Relaxed structures from a DFT study of interstitial Ni at the Si core of the basal 90° Shockley partial in SiC (P63mc)

They can include metastable forms and reference structures, such as a clean host or a free molecule. Learned potentials proposed many of the starting structures, and made any amorphous part.

The defect in the dipole's cell (C448NiSi448, charge +2), relaxed in r2SCAN:
897
Lattice="19.5527 -20.1928 -1.5565 17.7566 20.1928 1.5522 0 0 12.3107" pbc="T T T"
Si 8.974 -2.385 -0.185
C 8.889 -5.503 -0.063
C 17.58 -17.965 -0.013
Si 19.374 -17.341 -0.009
C 19.455 -15.449 -0.01
Si 15.944 -14.791 -0.011
Si 21.246 -14.825 -0.011
C 15.97 -12.903 -0.011
C 21.283 -12.922 -0.013
Si 14.209 -12.269 -0.012
Si 19.513 -12.289 -0.012
Si 24.853 -12.315 -0.02
C 14.205 -10.399 -0.013
C 19.52 -10.396 -0.011
C 24.865 -10.401 -0.014
Si 12.43 -9.785 -0.014
Si 17.743 -9.765 -0.011
Si 23.083 -9.762 -0.012
Si 28.434 -9.769 -0.017
C 12.411 -7.914 -0.019
C 17.72 -7.873 -0.01
C 23.075 -7.848 -0.009
C 28.442 -7.835 -0.012
Si 8.883 -7.349 -0.036
Si 14.17 -7.28 -0.012
Si 19.488 -7.244 -0.008
Si 24.857 -7.211 -0.006
Si 30.236 -7.215 -0.018
C 14.13 -5.404 -0.008
C 19.435 -5.352 -0.006
C 24.829 -5.294 0.001
C 30.261 -5.292 -0.023
Si 10.644 -4.885 -0.019
Si 5.409 -4.811 -0.022
Si 15.873 -4.748 -0.005
Si 21.196 -4.713 -0.005
Si 32.085 -4.695 -0.013
Si 26.617 -4.634 0.03
C 10.653 -3.055 -0.009
C 5.49 -2.925 -0.019
C 15.774 -2.857 0.003
C 21.081 -2.814 -0.004
C 32.164 -2.786 -0.017
Si 13.986 -2.253 0.004
Si 3.79 -2.238 0.01
Si 19.258 -2.2 -0.001
Si 24.639 -2.127 0.026
Si 30.384 -2.117 -0.025
C 13.786 -0.366 0.029
C 19.053 -0.313 0.003
C 24.22 -0.266 -0.021
C 36.006 -0.304 -0.006
C 26.563 -2.691 0.091
C 4.054 -0.346 0.071
Si 5.933 0.243 0.123
Si 11.99 0.229 0.072
Si 27.163 0.551 0.394
Si 9.405 0.204 1.201
C 8.072 -3.027 1.362
Si 25.067 0.54 1.42
C 8.968 2.095 1.413
C 20.231 -17.98 1.533
C 22.12 -15.467 1.529
C 16.807 -15.431 1.527
Si 23.921 -14.854 1.521
Si 18.588 -14.807 1.527
C 13.326 -12.879 1.527
C 18.623 -12.912 1.527
C 23.953 -12.941 1.521
Si 16.859 -12.279 1.526
Si 22.179 -12.299 1.525
C 11.549 -10.407 1.526
C 16.86 -10.397 1.527
C 22.19 -10.397 1.527
C 27.54 -10.413 1.521
Si 9.773 -9.802 1.523
Si 15.085 -9.773 1.527
Si 20.408 -9.765 1.528
Si 25.761 -9.763 1.525
C 9.764 -7.94 1.511
C 15.063 -7.892 1.526
C 20.391 -7.863 1.53
C 25.762 -7.837 1.53
Si 11.529 -7.321 1.526
Si 16.823 -7.256 1.529
Si 22.165 -7.232 1.531
Si 27.55 -7.201 1.532
C 6.256 -5.455 1.515
C 11.508 -5.462 1.529
C 16.772 -5.371 1.533
C 22.117 -5.333 1.533
C 27.558 -5.275 1.541
Si 8.029 -4.875 1.457
Si 13.24 -4.785 1.53
Si 18.524 -4.728 1.534
Si 23.888 -4.686 1.537
Si 29.387 -4.666 1.53
C 2.888 -2.871 1.541
C 13.167 -2.895 1.542
C 18.412 -2.833 1.539
C 23.773 -2.786 1.544
C 29.455 -2.762 1.532
Si 6.373 -2.358 1.526
Si 11.395 -2.31 1.526
Si 16.606 -2.217 1.544
Si 21.932 -2.18 1.539
Si 33.121 -2.177 1.527
C 21.685 -0.295 1.539
C 33.357 -0.282 1.505
Si 19.884 0.33 1.546
Si 35.166 0.338 1.526
Si 29.937 0.4 1.523
C 19.723 2.221 1.544
Si 5.183 2.795 1.544
Si 10.752 2.756 1.515
Si 16.15 2.823 1.547
Si 21.46 2.871 1.542
Si 31.867 2.9 1.544
C 5.249 4.696 1.535
C 10.688 4.659 1.531
C 16.068 4.712 1.543
C 21.395 4.752 1.545
C 31.922 4.782 1.542
Si 7.057 5.304 1.508
Si 12.469 5.314 1.539
Si 17.835 5.357 1.543
Si 23.141 5.414 1.55
Si 28.428 5.468 1.546
C 7.077 7.227 1.526
C 12.444 7.225 1.54
C 17.798 7.251 1.543
C 23.118 7.287 1.546
C 28.426 7.327 1.542
Si 10.655 7.849 1.537
Si 16.012 7.87 1.543
Si 21.339 7.893 1.544
Si 26.651 7.925 1.547
C 10.658 9.77 1.541
C 16.007 9.765 1.543
C 21.328 9.767 1.542
C 26.644 9.78 1.537
Si 14.23 10.4 1.543
Si 19.557 10.399 1.543
Si 24.867 10.389 1.539
C 14.252 12.308 1.545
C 19.572 12.288 1.544
C 24.866 12.253 1.534
Si 16.042 12.928 1.546
Si 21.347 12.901 1.541
C 16.096 14.824 1.548
C 21.389 14.782 1.542
Si 17.893 15.449 1.549
Si 27.665 -2.107 1.602
C 11.155 -0.421 1.593
C 1.342 -0.317 1.551
C 16.393 -0.331 1.562
Si 3.153 0.302 1.567
Si 14.567 0.285 1.585
C 3.353 2.193 1.551
C 14.382 2.178 1.551
C 30.087 2.29 1.557
C 24.911 2.39 1.552
Si 26.66 3.006 1.597
C 26.665 4.853 1.571
C 18.003 17.346 1.555
Si 16.258 17.993 1.552
C 28.165 -0.244 1.729
C 6.745 -0.523 1.758
C 8.277 -0.527 2.471
Si 8.807 -2.357 2.905
Si 8.882 -7.336 3.045
C 8.878 -5.478 3.02
Si 10.617 -4.829 3.049
Si 24.68 -2.128 3.048
C 24.403 -0.239 3.008
C 30.811 -0.247 3.022
Si 22.545 0.364 3.05
Si 7.942 2.717 2.971
C 7.955 4.64 3.026
C 17.574 -17.964 3.066
Si 19.371 -17.34 3.069
C 19.452 -15.448 3.067
Si 15.955 -14.777 3.066
Si 21.243 -14.824 3.066
C 15.977 -12.895 3.067
C 21.282 -12.922 3.064
Si 14.211 -12.271 3.067
Si 19.512 -12.288 3.066
Si 24.855 -12.318 3.058
C 14.207 -10.402 3.066
C 19.52 -10.396 3.067
C 24.866 -10.403 3.063
Si 12.433 -9.79 3.064
Si 17.742 -9.766 3.067
Si 23.084 -9.763 3.066
Si 28.434 -9.77 3.062
C 12.418 -7.924 3.059
C 17.719 -7.874 3.068
C 23.076 -7.848 3.068
C 28.444 -7.839 3.07
Si 14.172 -7.281 3.063
Si 19.487 -7.244 3.069
Si 24.857 -7.211 3.068
Si 30.237 -7.216 3.073
C 14.132 -5.405 3.065
C 19.434 -5.353 3.072
C 24.831 -5.294 3.07
C 30.263 -5.293 3.081
Si 5.409 -4.816 3.064
Si 15.872 -4.746 3.072
Si 21.196 -4.713 3.073
Si 32.091 -4.702 3.072
Si 26.62 -4.64 3.067
C 5.496 -2.94 3.073
C 10.575 -2.936 3.056
C 15.77 -2.853 3.08
C 21.082 -2.817 3.077
C 32.181 -2.802 3.078
C 26.57 -2.7 3.063
Si 3.785 -2.248 3.08
Si 13.977 -2.247 3.087
Si 19.259 -2.201 3.079
Si 30.416 -2.119 3.068
C 13.699 -0.366 3.141
C 3.972 -0.35 3.11
C 19.05 -0.316 3.08
C 35.998 -0.302 3.076
Si 5.766 0.24 3.146
Si 0.506 0.321 3.094
Si 17.243 0.312 3.09
Si 32.567 0.365 3.055
C 6.069 2.13 3.067
C 11.662 2.12 3.087
C 17.071 2.204 3.084
C 22.353 2.248 3.082
C 32.711 2.257 3.077
C 27.53 2.378 3.139
Si 2.49 2.83 3.093
Si 13.451 2.782 3.09
Si 18.82 2.846 3.081
Si 24.061 2.944 3.093
Si 34.491 2.874 3.076
Si 29.285 3.01 3.087
C 13.377 4.68 3.081
C 18.741 4.731 3.082
C 24.029 4.807 3.099
C 29.301 4.855 3.08
Si 9.759 5.276 3.065
Si 15.155 5.335 3.083
Si 20.496 5.379 3.082
Si 31.075 5.444 3.08
Si 25.779 5.458 3.101
C 9.758 7.206 3.074
C 15.123 7.238 3.082
C 20.463 7.264 3.082
C 25.769 7.316 3.089
Si 7.978 7.857 3.068
Si 13.333 7.858 3.081
Si 18.681 7.881 3.082
Si 23.992 7.912 3.084
Si 29.313 7.927 3.08
C 13.333 9.766 3.082
C 18.672 9.766 3.082
C 23.983 9.773 3.079
Si 11.554 10.413 3.08
Si 16.898 10.399 3.082
Si 22.21 10.395 3.08
C 11.569 12.34 3.083
C 16.919 12.298 3.084
C 22.216 12.272 3.08
Si 13.368 12.947 3.083
Si 18.7 12.919 3.083
Si 23.99 12.872 3.073
C 18.753 14.808 3.086
C 13.412 14.85 3.084
Si 20.54 15.428 3.084
Si 15.225 15.465 3.086
C 15.327 17.365 3.088
Si 18.912 17.979 3.094
Si 11.818 0.22 3.188
Si 27.874 0.57 3.411
Si 8.339 0.213 4.293
C 8.057 -3.006 4.496
Si 29.982 0.55 4.482
C 8.796 2.081 4.503
C 20.23 -17.979 4.607
Si 22.04 -17.36 4.61
C 22.119 -15.465 4.603
C 16.805 -15.433 4.606
Si 23.92 -14.852 4.596
Si 18.588 -14.808 4.607
C 13.322 -12.885 4.606
C 18.623 -12.913 4.606
C 23.953 -12.941 4.597
Si 16.859 -12.278 4.606
Si 22.179 -12.299 4.602
C 11.55 -10.407 4.603
C 16.86 -10.396 4.606
C 22.19 -10.397 4.604
C 27.539 -10.414 4.598
Si 9.773 -9.803 4.598
Si 15.085 -9.771 4.604
Si 20.409 -9.764 4.606
Si 25.76 -9.764 4.602
C 9.765 -7.943 4.583
C 15.062 -7.889 4.604
C 20.393 -7.861 4.607
C 25.761 -7.837 4.606
Si 11.528 -7.319 4.589
Si 16.823 -7.256 4.607
Si 22.168 -7.229 4.607
Si 27.546 -7.198 4.607
C 6.257 -5.461 4.597
C 11.507 -5.457 4.582
C 16.771 -5.371 4.61
C 22.126 -5.326 4.61
C 27.537 -5.261 4.614
Si 8.02 -4.866 4.556
Si 13.247 -4.796 4.604
Si 18.523 -4.729 4.611
Si 23.902 -4.678 4.608
Si 29.342 -4.623 4.605
C 2.891 -2.865 4.621
C 13.181 -2.917 4.614
C 18.41 -2.835 4.616
C 23.817 -2.763 4.611
C 29.335 -2.634 4.602
Si 11.414 -2.363 4.627
Si 6.376 -2.298 4.609
Si 16.607 -2.218 4.619
Si 21.95 -2.181 4.608
Si 33.132 -2.176 4.607
Si 27.39 -2.106 4.644
C 1.359 -0.317 4.641
C 16.405 -0.331 4.626
C 21.711 -0.296 4.59
C 33.355 -0.281 4.61
Si 14.592 0.287 4.642
Si 19.889 0.331 4.609
Si 35.163 0.339 4.618
Si 25.111 0.41 4.582
C 3.368 2.188 4.635
C 14.398 2.18 4.624
C 19.722 2.221 4.62
C 24.959 2.297 4.624
C 30.144 2.396 4.619
Si 10.682 2.683 4.599
Si 5.203 2.78 4.628
Si 16.158 2.826 4.622
Si 21.456 2.873 4.615
Si 31.902 2.945 4.615
Si 26.663 2.995 4.646
C 10.655 4.618 4.61
C 5.256 4.686 4.615
C 16.072 4.714 4.62
C 21.394 4.753 4.622
C 26.664 4.841 4.643
C 31.941 4.812 4.618
Si 7.064 5.291 4.587
Si 12.451 5.294 4.616
Si 17.837 5.359 4.62
Si 23.136 5.427 4.623
Si 28.429 5.46 4.625
C 7.08 7.219 4.604
C 12.436 7.214 4.618
C 17.8 7.252 4.621
C 23.115 7.294 4.623
C 28.426 7.321 4.622
Si 10.653 7.849 4.614
Si 16.013 7.871 4.62
Si 21.337 7.896 4.621
Si 26.652 7.923 4.624
C 10.659 9.769 4.617
C 16.007 9.765 4.62
C 21.327 9.769 4.62
C 26.643 9.778 4.615
Si 14.23 10.402 4.62
Si 19.556 10.399 4.621
Si 24.868 10.39 4.616
C 14.251 12.311 4.622
C 19.571 12.287 4.622
C 24.867 12.257 4.611
Si 16.042 12.929 4.622
Si 21.346 12.9 4.62
C 16.095 14.825 4.625
C 21.388 14.78 4.621
Si 17.893 15.451 4.626
C 18.003 17.349 4.632
Si 16.255 17.994 4.629
C 6.594 -0.403 4.688
C 26.867 -0.255 4.737
Si 3.181 0.297 4.667
C 11.024 -0.534 4.836
C 9.483 -0.554 5.513
Si 8.974 -2.385 5.97
C 17.579 -17.964 6.141
Si 19.374 -17.341 6.146
C 19.455 -15.449 6.145
Si 15.946 -14.789 6.144
Si 21.246 -14.825 6.144
C 15.971 -12.902 6.144
C 21.283 -12.922 6.142
Si 14.209 -12.267 6.143
Si 19.513 -12.288 6.143
Si 24.853 -12.316 6.135
C 14.205 -10.398 6.142
C 19.52 -10.396 6.144
C 24.865 -10.402 6.141
Si 12.43 -9.785 6.141
Si 17.743 -9.765 6.144
Si 23.083 -9.763 6.143
Si 28.434 -9.771 6.138
C 12.411 -7.914 6.136
C 17.72 -7.873 6.145
C 23.074 -7.85 6.146
C 28.443 -7.838 6.143
Si 8.883 -7.349 6.12
Si 14.17 -7.28 6.143
Si 19.488 -7.244 6.146
Si 24.855 -7.216 6.145
Si 30.237 -7.218 6.136
C 8.889 -5.503 6.092
C 14.129 -5.404 6.147
C 19.435 -5.352 6.149
C 24.827 -5.299 6.15
C 30.262 -5.295 6.131
Si 10.643 -4.885 6.136
Si 5.409 -4.811 6.134
Si 15.872 -4.748 6.15
Si 21.197 -4.713 6.147
Si 32.085 -4.695 6.141
C 10.653 -3.055 6.147
C 5.49 -2.926 6.136
C 21.083 -2.814 6.146
C 32.162 -2.783 6.136
Si 30.383 -2.116 6.123
C 24.294 -0.243 6.119
C 30.629 -0.213 6.097
Si 22.484 0.368 6.131
Si 32.508 0.378 6.129
C 11.689 2.121 6.142
Si 7.953 2.721 6.09
Si 24.061 2.957 6.136
C 7.958 4.643 6.125
Si 9.759 5.279 6.144
Si 7.978 7.856 6.146
Si 26.618 -4.658 6.167
C 15.773 -2.857 6.158
C 26.57 -2.727 6.211
Si 13.986 -2.253 6.16
Si 3.79 -2.238 6.166
Si 19.259 -2.201 6.151
Si 24.665 -2.137 6.176
C 13.784 -0.366 6.184
C 4.054 -0.346 6.226
C 19.057 -0.314 6.155
C 36.009 -0.304 6.15
Si 11.989 0.229 6.227
Si 0.502 0.323 6.168
Si 17.236 0.312 6.168
C 6.099 2.139 6.184
C 17.069 2.204 6.164
C 22.351 2.253 6.155
C 32.698 2.26 6.155
C 27.514 2.351 6.202
Si 13.463 2.794 6.154
Si 18.82 2.844 6.16
Si 34.489 2.872 6.158
Si 29.293 2.974 6.167
C 13.382 4.687 6.156
C 18.741 4.73 6.16
C 24.03 4.809 6.157
C 29.292 4.828 6.166
Si 15.158 5.339 6.157
Si 20.496 5.378 6.16
Si 31.071 5.435 6.158
Si 25.783 5.451 6.176
C 9.759 7.208 6.152
C 15.124 7.24 6.158
C 20.463 7.263 6.16
C 25.771 7.311 6.166
Si 13.334 7.857 6.155
Si 18.681 7.881 6.16
Si 23.993 7.91 6.162
Si 29.312 7.928 6.158
C 13.334 9.763 6.157
C 18.672 9.766 6.16
C 23.984 9.772 6.157
Si 11.557 10.408 6.157
Si 16.898 10.399 6.16
Si 22.21 10.394 6.158
C 11.575 12.328 6.16
C 16.918 12.298 6.161
C 22.217 12.271 6.157
Si 13.371 12.944 6.162
Si 18.7 12.919 6.161
Si 23.991 12.869 6.152
C 13.418 14.847 6.166
C 18.753 14.809 6.163
Si 20.54 15.431 6.163
Si 15.228 15.464 6.165
C 15.334 17.364 6.169
Si 18.914 17.98 6.175
Si 5.933 0.243 6.278
Si 27.418 0.544 6.302
Si 9.405 0.204 7.357
C 8.072 -3.027 7.518
Si 8.029 -4.875 7.612
Si 24.891 0.584 7.625
C 8.968 2.095 7.568
C 20.231 -17.98 7.688
C 22.12 -15.467 7.684
C 16.806 -15.431 7.682
Si 23.921 -14.854 7.677
Si 18.588 -14.807 7.682
C 13.328 -12.875 7.683
C 18.623 -12.912 7.682
C 23.953 -12.941 7.676
Si 16.859 -12.278 7.682
Si 22.179 -12.299 7.681
C 11.549 -10.407 7.681
C 16.86 -10.397 7.682
C 22.19 -10.397 7.682
C 27.54 -10.413 7.677
Si 9.773 -9.802 7.678
Si 15.085 -9.773 7.682
Si 20.408 -9.765 7.684
Si 25.76 -9.764 7.68
C 9.764 -7.941 7.666
C 15.063 -7.891 7.681
C 20.39 -7.864 7.685
C 25.762 -7.838 7.684
Si 11.529 -7.321 7.681
Si 16.823 -7.256 7.685
Si 22.164 -7.235 7.685
Si 27.55 -7.205 7.687
C 6.256 -5.455 7.671
C 11.509 -5.462 7.684
C 16.772 -5.371 7.688
C 22.116 -5.336 7.687
C 27.557 -5.276 7.695
Si 13.24 -4.785 7.685
Si 18.524 -4.728 7.688
Si 23.887 -4.698 7.683
Si 29.394 -4.681 7.686
C 2.888 -2.871 7.696
C 13.167 -2.895 7.698
C 18.412 -2.833 7.692
C 23.769 -2.794 7.684
C 29.47 -2.778 7.684
Si 6.373 -2.358 7.681
Si 11.395 -2.31 7.682
Si 16.606 -2.217 7.698
Si 21.927 -2.186 7.687
Si 27.684 -2.185 7.678
Si 33.12 -2.176 7.681
C 11.155 -0.421 7.748
C 1.344 -0.317 7.706
C 16.392 -0.331 7.715
C 21.701 -0.294 7.685
C 33.357 -0.281 7.658
Si 3.154 0.302 7.723
Si 14.567 0.285 7.739
Si 19.882 0.331 7.695
Si 35.167 0.338 7.68
Si 29.938 0.428 7.692
C 3.353 2.193 7.706
C 14.382 2.178 7.706
C 19.726 2.221 7.698
C 30.08 2.304 7.713
C 24.921 2.388 7.7
Si 5.183 2.795 7.699
Si 10.752 2.756 7.671
Si 16.15 2.823 7.702
Si 21.461 2.876 7.696
Si 31.872 2.906 7.699
C 5.249 4.696 7.691
C 10.688 4.659 7.686
C 16.068 4.712 7.698
C 21.397 4.752 7.701
C 26.668 4.832 7.72
C 31.922 4.785 7.698
Si 7.057 5.304 7.663
Si 12.469 5.314 7.695
Si 17.835 5.358 7.698
Si 23.142 5.413 7.705
Si 28.429 5.468 7.703
C 7.078 7.227 7.681
C 12.444 7.225 7.696
C 17.798 7.251 7.698
C 23.119 7.284 7.701
C 28.425 7.325 7.697
Si 10.655 7.849 7.692
Si 16.012 7.87 7.698
Si 21.339 7.892 7.699
Si 26.651 7.924 7.701
C 10.659 9.769 7.696
C 16.007 9.765 7.699
C 21.329 9.766 7.697
C 26.644 9.779 7.693
Si 14.23 10.4 7.698
Si 19.557 10.398 7.698
Si 24.867 10.388 7.695
C 14.251 12.308 7.701
C 19.572 12.288 7.699
C 24.866 12.252 7.69
Si 16.042 12.928 7.701
Si 21.347 12.901 7.697
C 16.096 14.824 7.704
C 21.389 14.781 7.698
Si 17.894 15.449 7.704
C 18.004 17.346 7.71
Si 16.258 17.994 7.707
C 28.107 -0.27 7.767
Si 26.68 2.984 7.764
C 6.745 -0.523 7.913
C 8.277 -0.527 8.627
Ni 26.355 -0.539 8.671
Si 8.808 -2.356 9.061
Si 7.942 2.717 9.127
C 17.574 -17.964 9.22
Si 19.37 -17.34 9.224
C 19.452 -15.448 9.222
Si 15.956 -14.777 9.223
Si 21.243 -14.824 9.221
C 15.978 -12.895 9.222
C 21.282 -12.922 9.22
Si 14.212 -12.27 9.224
Si 19.512 -12.289 9.222
Si 24.855 -12.317 9.213
C 14.207 -10.401 9.222
C 19.519 -10.397 9.222
C 24.866 -10.403 9.219
Si 12.433 -9.79 9.219
Si 17.742 -9.766 9.223
Si 23.084 -9.763 9.221
Si 28.433 -9.769 9.219
C 12.418 -7.924 9.214
C 17.719 -7.874 9.224
C 23.075 -7.849 9.224
C 28.442 -7.836 9.227
Si 8.882 -7.336 9.2
Si 14.173 -7.281 9.219
Si 19.487 -7.245 9.225
Si 24.857 -7.213 9.223
Si 30.237 -7.218 9.231
C 8.878 -5.478 9.175
C 14.133 -5.405 9.22
C 19.434 -5.353 9.227
C 24.829 -5.292 9.224
C 30.264 -5.296 9.24
Si 5.409 -4.816 9.22
Si 10.617 -4.829 9.205
Si 15.872 -4.746 9.227
Si 21.196 -4.716 9.227
Si 32.091 -4.703 9.229
Si 26.621 -4.649 9.223
C 5.496 -2.94 9.228
C 10.575 -2.936 9.212
C 15.77 -2.853 9.235
C 21.08 -2.818 9.229
C 32.179 -2.802 9.233
C 26.583 -2.697 9.236
Si 3.786 -2.248 9.236
Si 13.977 -2.247 9.242
Si 19.256 -2.202 9.232
Si 24.622 -2.193 9.218
Si 30.414 -2.125 9.226
C 19.049 -0.315 9.23
C 24.367 -0.271 9.216
C 30.8 -0.25 9.168
C 35.999 -0.302 9.23
Si 0.507 0.321 9.249
Si 17.241 0.312 9.242
Si 22.496 0.367 9.222
Si 32.567 0.365 9.203
C 6.069 2.13 9.223
C 11.662 2.12 9.242
C 17.071 2.205 9.238
C 22.355 2.247 9.239
C 32.709 2.257 9.231
Si 2.49 2.83 9.248
Si 13.451 2.782 9.245
Si 18.819 2.847 9.236
Si 34.492 2.874 9.231
C 7.955 4.64 9.181
C 13.377 4.68 9.236
C 18.741 4.731 9.236
C 29.307 4.869 9.239
Si 9.759 5.276 9.22
Si 15.155 5.335 9.238
Si 20.496 5.379 9.239
Si 31.08 5.451 9.238
C 9.758 7.206 9.23
C 15.122 7.238 9.237
C 20.463 7.264 9.237
C 25.772 7.31 9.242
Si 7.978 7.857 9.224
Si 13.333 7.858 9.237
Si 18.681 7.881 9.237
Si 23.994 7.909 9.239
Si 29.313 7.927 9.237
C 13.333 9.766 9.238
C 18.672 9.766 9.237
C 23.984 9.771 9.234
Si 11.554 10.413 9.236
Si 16.898 10.399 9.237
Si 22.21 10.394 9.236
C 11.569 12.34 9.239
C 16.919 12.298 9.239
C 22.217 12.271 9.235
Si 13.368 12.947 9.238
Si 18.7 12.919 9.239
Si 23.99 12.872 9.228
C 18.753 14.808 9.241
C 13.411 14.851 9.239
Si 20.54 15.428 9.239
Si 15.225 15.465 9.242
C 15.326 17.366 9.243
Si 18.913 17.979 9.25
C 13.699 -0.366 9.296
C 3.972 -0.35 9.265
Si 5.766 0.24 9.302
Si 11.818 0.22 9.343
C 27.549 2.415 9.314
Si 24.065 2.943 9.271
Si 29.301 3.034 9.254
C 24.032 4.801 9.253
Si 25.784 5.449 9.259
Si 27.913 0.658 9.7
Si 8.339 0.213 10.448
Si 30.011 0.544 10.647
C 9.765 -7.943 10.738
Si 11.528 -7.319 10.744
C 11.507 -5.457 10.737
Si 8.02 -4.866 10.711
C 8.057 -3.006 10.651
C 8.796 2.081 10.658
Si 7.064 5.291 10.743
C 20.23 -17.979 10.762
Si 22.039 -17.36 10.766
C 22.119 -15.465 10.759
C 16.806 -15.433 10.761
Si 23.92 -14.852 10.752
Si 18.588 -14.808 10.763
C 13.323 -12.886 10.762
C 18.623 -12.913 10.761
C 23.953 -12.94 10.752
Si 16.859 -12.278 10.762
Si 22.179 -12.299 10.758
C 11.55 -10.407 10.758
C 16.86 -10.396 10.762
C 22.19 -10.396 10.76
C 27.539 -10.413 10.754
Si 9.773 -9.803 10.753
Si 15.085 -9.771 10.761
Si 20.408 -9.764 10.761
Si 25.76 -9.762 10.758
C 15.062 -7.889 10.76
C 20.391 -7.862 10.763
C 25.76 -7.834 10.763
Si 16.823 -7.256 10.762
Si 22.166 -7.232 10.764
Si 27.544 -7.192 10.766
C 6.257 -5.461 10.752
C 16.771 -5.37 10.765
C 22.122 -5.331 10.766
C 27.533 -5.245 10.776
Si 13.247 -4.796 10.759
Si 18.523 -4.728 10.767
Si 23.897 -4.693 10.772
Si 29.342 -4.62 10.764
C 2.89 -2.865 10.776
C 13.182 -2.917 10.769
C 18.411 -2.834 10.771
C 23.797 -2.785 10.779
C 29.34 -2.633 10.762
Si 11.414 -2.363 10.782
Si 6.376 -2.298 10.764
Si 16.607 -2.217 10.774
Si 21.934 -2.183 10.768
Si 33.131 -2.178 10.764
Si 27.407 -2.092 10.847
C 6.594 -0.403 10.843
C 1.358 -0.317 10.796
C 16.406 -0.331 10.781
C 21.686 -0.298 10.75
C 33.353 -0.282 10.759
Si 3.181 0.297 10.822
Si 14.592 0.287 10.797
Si 19.876 0.331 10.765
Si 35.162 0.339 10.771
Si 25.086 0.408 10.816
C 3.367 2.188 10.79
C 14.398 2.18 10.779
C 19.719 2.221 10.774
C 24.959 2.291 10.792
C 30.149 2.394 10.779
Si 10.682 2.683 10.754
Si 5.203 2.78 10.783
Si 16.158 2.826 10.777
Si 21.454 2.873 10.78
Si 31.905 2.945 10.776
Si 26.667 2.997 10.843
C 10.655 4.618 10.765
C 5.256 4.686 10.771
C 16.072 4.714 10.775
C 21.394 4.752 10.776
C 26.662 4.844 10.805
C 31.943 4.813 10.774
Si 12.451 5.294 10.772
Si 17.837 5.359 10.776
Si 23.136 5.424 10.783
Si 28.429 5.461 10.789
C 7.08 7.219 10.759
C 12.436 7.214 10.773
C 17.8 7.252 10.776
C 23.116 7.292 10.777
C 28.426 7.322 10.779
Si 10.653 7.85 10.769
Si 16.013 7.871 10.775
Si 21.337 7.895 10.776
Si 26.652 7.922 10.78
C 10.658 9.77 10.773
C 16.007 9.765 10.776
C 21.327 9.768 10.775
C 26.643 9.777 10.77
Si 14.23 10.402 10.775
Si 19.556 10.399 10.776
Si 24.868 10.39 10.772
C 14.251 12.311 10.777
C 19.571 12.287 10.777
C 24.867 12.257 10.767
Si 16.042 12.929 10.778
Si 21.346 12.9 10.775
C 16.095 14.825 10.78
C 21.388 14.78 10.776
Si 17.893 15.451 10.781
C 18.003 17.349 10.787
Si 16.255 17.994 10.785
C 11.025 -0.534 10.992
C 26.884 -0.233 10.968
C 9.483 -0.554 11.668
C 30.648 -0.22 12.24
Si 7.953 2.721 12.246
Si 0.5 0.323 12.322
Si 17.234 0.312 12.324
Si 22.474 0.354 12.301
Si 32.511 0.374 12.283
C 6.099 2.139 12.339
C 11.689 2.121 12.297
C 17.067 2.204 12.319
C 22.344 2.247 12.311
C 32.702 2.258 12.312
Si 13.464 2.794 12.309
Si 18.819 2.844 12.317
Si 24.056 2.946 12.317
Si 34.489 2.871 12.314
Si 29.275 2.958 12.335
C 7.958 4.643 12.281
C 13.382 4.687 12.311
C 18.741 4.73 12.315
C 24.027 4.807 12.314
C 29.295 4.824 12.323
Si 9.759 5.28 12.3
Si 15.158 5.338 12.312
Si 20.496 5.378 12.317
Si 31.068 5.433 12.315
Si 25.779 5.456 12.336
C 9.759 7.208 12.307
C 15.124 7.24 12.313
C 20.463 7.263 12.315
C 25.769 7.316 12.322
Si 7.978 7.857 12.301
Si 13.334 7.857 12.311
Si 18.681 7.881 12.315
Si 23.992 7.911 12.317
Si 29.313 7.929 12.315
C 13.334 9.764 12.313
C 18.672 9.766 12.315
C 23.983 9.773 12.311
Si 11.556 10.408 12.313
Si 16.898 10.399 12.315
Si 22.21 10.394 12.313
C 11.575 12.328 12.317
C 16.918 12.298 12.316
C 22.217 12.271 12.313
Si 13.371 12.944 12.318
Si 18.7 12.919 12.316
Si 23.99 12.869 12.307
C 13.418 14.847 12.321
C 18.753 14.809 12.319
Si 20.54 15.431 12.318
Si 15.228 15.464 12.32
C 15.333 17.364 12.324
Si 18.914 17.98 12.33
C 27.518 2.357 12.382
